Relaxed structures from a DFT study of Al vacancy in Al3Nb (I4/mmm)

They can include metastable forms and reference structures, such as a clean host or a free molecule. Learned potentials proposed many of the starting structures, and made any amorphous part.

A periodic cell (Al80Nb27), relaxed in r2SCAN:
107
Lattice="0 -11.5036 0 -11.5036 0 0 5.7518 -5.7518 -12.8679" pbc="T T T"
Nb -5.752 -13.42 -12.864
Nb -1.919 -13.42 -12.864
Nb 1.917 -13.418 -12.866
Al -3.835 -11.503 -12.862
Nb -5.752 -9.587 -12.864
Nb -1.919 -9.587 -12.864
Nb 1.917 -9.588 -12.866
Nb -5.75 -5.751 -12.866
Nb -1.92 -5.752 -12.866
Al -5.754 -15.336 -10.723
Al -1.916 -15.336 -10.723
Al 1.917 -15.337 -10.731
Al -3.835 -13.421 -10.715
Al -0.002 -13.422 -10.723
Al 3.836 -13.422 -10.723
Al -5.753 -11.503 -10.715
Al -1.917 -11.503 -10.715
Al 1.917 -11.503 -10.723
Al -3.835 -9.585 -10.715
Al -0.002 -9.585 -10.723
Al 3.836 -9.585 -10.723
Al -5.754 -7.67 -10.723
Al -1.916 -7.67 -10.723
Al 1.917 -7.67 -10.731
Al -3.835 -5.752 -10.723
Al -0.001 -5.752 -10.731
Al 3.835 -5.752 -10.731
Al 1.917 -13.421 -8.573
Nb -3.835 -11.503 -8.561
Nb 0.002 -11.503 -8.58
Nb 3.832 -11.503 -8.58
Al 1.917 -9.586 -8.573
Nb -3.835 -7.667 -8.58
Nb 0 -7.668 -8.582
Nb 3.833 -7.668 -8.582
Al -5.752 -5.752 -8.573
Al -1.918 -5.752 -8.573
Al 1.917 -5.752 -8.585
Nb -3.835 -3.836 -8.58
Nb 0 -3.835 -8.582
Nb 3.833 -3.835 -8.582
Al -5.748 -13.416 -8.543
Al -1.922 -13.416 -8.543
Al -5.748 -9.59 -8.543
Al -1.922 -9.59 -8.543
Al -7.667 -13.415 -6.427
Al -3.835 -13.394 -6.37
Al -0.004 -13.415 -6.427
Al -5.725 -11.503 -6.37
Al -1.945 -11.503 -6.37
Al 1.917 -11.503 -6.43
Al -7.667 -9.591 -6.427
Al -3.835 -9.613 -6.37
Al -0.004 -9.591 -6.427
Al -5.747 -7.672 -6.427
Al -1.923 -7.672 -6.427
Al 1.917 -7.67 -6.434
Al -7.668 -5.752 -6.434
Al -3.835 -5.752 -6.43
Al -0.002 -5.752 -6.434
Al -5.747 -3.831 -6.427
Al -1.923 -3.831 -6.427
Al 1.917 -3.833 -6.434
Nb 1.917 -13.415 -4.289
Al -7.637 -11.504 -4.289
Al -0.033 -11.503 -4.289
Nb -5.783 -9.556 -4.289
Nb -1.888 -9.556 -4.289
Nb 1.917 -9.592 -4.289
Al -7.668 -7.67 -4.289
Al -3.835 -7.702 -4.289
Al -0.002 -7.67 -4.289
Nb -5.747 -5.752 -4.289
Nb -1.924 -5.752 -4.289
Nb 1.917 -5.752 -4.289
Al -7.668 -3.833 -4.289
Al -3.835 -3.802 -4.289
Al -0.002 -3.833 -4.289
Nb -5.782 -1.947 -4.289
Nb -1.888 -1.947 -4.289
Al -5.726 -11.504 -2.208
Al -1.944 -11.503 -2.208
Al -7.667 -9.591 -2.151
Al -3.835 -9.613 -2.208
Al -0.003 -9.591 -2.151
Al -5.747 -7.672 -2.151
Al -1.923 -7.672 -2.151
Al -5.747 -3.831 -2.151
Al -1.923 -3.831 -2.151
Al -7.667 -1.912 -2.151
Al -3.835 -1.89 -2.208
Al -0.004 -1.912 -2.151
Al -9.587 -11.503 -2.148
Al -9.587 -7.67 -2.144
Al -7.668 -5.752 -2.144
Al -3.835 -5.752 -2.148
Al -0.002 -5.752 -2.144
Al -9.587 -3.833 -2.144
Nb -3.835 -11.503 -0.017
Al -9.587 -9.586 -0.005
Al -5.748 -9.59 -0.036
Al -1.922 -9.59 -0.036
Al -5.752 -5.752 -0.005
Al -1.918 -5.752 -0.005
Al -9.587 -1.917 -0.005
Al -5.748 -1.913 -0.036
Al -1.922 -1.913 -0.036

A periodic cell (Al80Nb27), relaxed in r2SCAN:
107
Lattice="0 -11.5036 0 -11.5036 0 0 5.7518 -5.7518 -12.8679" pbc="T T T"
Al -3.833 -11.503 -12.866
Al -0.004 -11.503 -12.866
Nb -5.75 -5.751 -12.857
Nb 1.914 -5.751 -12.857
Al -5.75 -15.337 -10.718
Al -1.918 -15.328 -10.716
Al 1.913 -15.337 -10.718
Al -3.833 -13.415 -10.72
Al -0.004 -13.415 -10.72
Al 3.833 -13.422 -10.721
Al -5.752 -11.503 -10.725
Al -1.918 -11.503 -10.72
Al 1.915 -11.503 -10.725
Al -3.833 -9.591 -10.72
Al -0.004 -9.591 -10.72
Al 3.834 -9.585 -10.721
Al -5.75 -7.669 -10.718
Al -1.918 -7.678 -10.716
Al 1.913 -7.669 -10.718
Al -3.829 -5.751 -10.719
Al -0.008 -5.751 -10.719
Al 3.833 -5.751 -10.715
Nb -3.827 -15.332 -8.582
Nb -0.009 -15.332 -8.582
Al -5.752 -13.423 -8.566
Al 1.916 -13.423 -8.565
Nb -3.877 -11.503 -8.63
Nb 0.041 -11.503 -8.63
Nb 3.834 -11.503 -8.576
Al -5.753 -9.583 -8.565
Al 1.916 -9.583 -8.565
Nb -3.827 -7.674 -8.582
Nb -0.009 -7.674 -8.582
Nb 3.834 -7.668 -8.575
Al -5.746 -5.751 -8.559
Al -1.918 -5.751 -8.572
Al 1.91 -5.751 -8.559
Nb 3.834 -3.835 -8.575
Al -1.918 -13.357 -8.514
Al -1.918 -9.65 -8.514
Al -7.67 -13.413 -6.43
Al -3.731 -13.316 -6.434
Al -0.105 -13.316 -6.433
Al -5.729 -11.503 -6.436
Al 1.893 -11.503 -6.436
Al -3.731 -9.69 -6.434
Al -0.106 -9.69 -6.434
Al -7.67 -9.593 -6.43
Al -5.719 -7.703 -6.434
Al -1.918 -7.692 -6.431
Al 1.882 -7.703 -6.433
Al -7.67 -5.751 -6.434
Al -3.828 -5.751 -6.437
Al -0.008 -5.751 -6.437
Al -5.719 -3.8 -6.434
Al -1.918 -3.81 -6.431
Al 1.882 -3.8 -6.434
Al -3.772 -11.503 -4.353
Al -0.065 -11.503 -4.353
Nb -5.747 -13.412 -4.285
Nb 1.911 -13.412 -4.285
Al -7.67 -11.503 -4.295
Nb -5.747 -9.594 -4.285
Nb 1.911 -9.594 -4.285
Al -7.67 -7.675 -4.308
Al -3.838 -7.669 -4.301
Al 0.002 -7.669 -4.301
Nb -5.754 -5.751 -4.292
Nb -1.918 -5.751 -4.29
Nb 1.917 -5.751 -4.292
Al -7.67 -3.827 -4.308
Al -3.838 -3.834 -4.301
Al 0.002 -3.834 -4.301
Nb -1.918 -9.544 -4.237
Nb -1.918 -1.958 -4.237
Al -9.597 -11.503 -2.151
Al -5.743 -11.503 -2.151
Al -7.67 -5.751 -2.152
Al -1.918 -11.503 -2.147
Al -7.67 -9.592 -2.147
Al -3.831 -9.588 -2.147
Al -0.006 -9.588 -2.147
Al -9.588 -7.671 -2.149
Al -5.753 -7.672 -2.149
Al -1.918 -7.669 -2.142
Al -3.837 -5.751 -2.146
Al 0 -5.751 -2.146
Al -9.588 -3.831 -2.149
Al -5.753 -3.831 -2.149
Al -1.918 -3.833 -2.142
Al -7.67 -1.91 -2.147
Al -3.831 -1.914 -2.147
Al -0.006 -1.914 -2.147
Al -9.587 -9.586 0
Al -5.753 -9.586 0
Al -1.918 -9.588 -0.001
Nb -7.67 -7.671 -0.009
Nb -3.836 -7.669 0
Nb 0 -7.669 0
Al -1.918 -5.751 0
Nb -7.67 -3.831 -0.01
Nb -3.836 -3.833 0
Nb 0 -3.833 0
Al -9.587 -1.916 0
Al -5.753 -1.916 0
Al -1.918 -1.914 -0.001
Nb -7.67 0.001 0
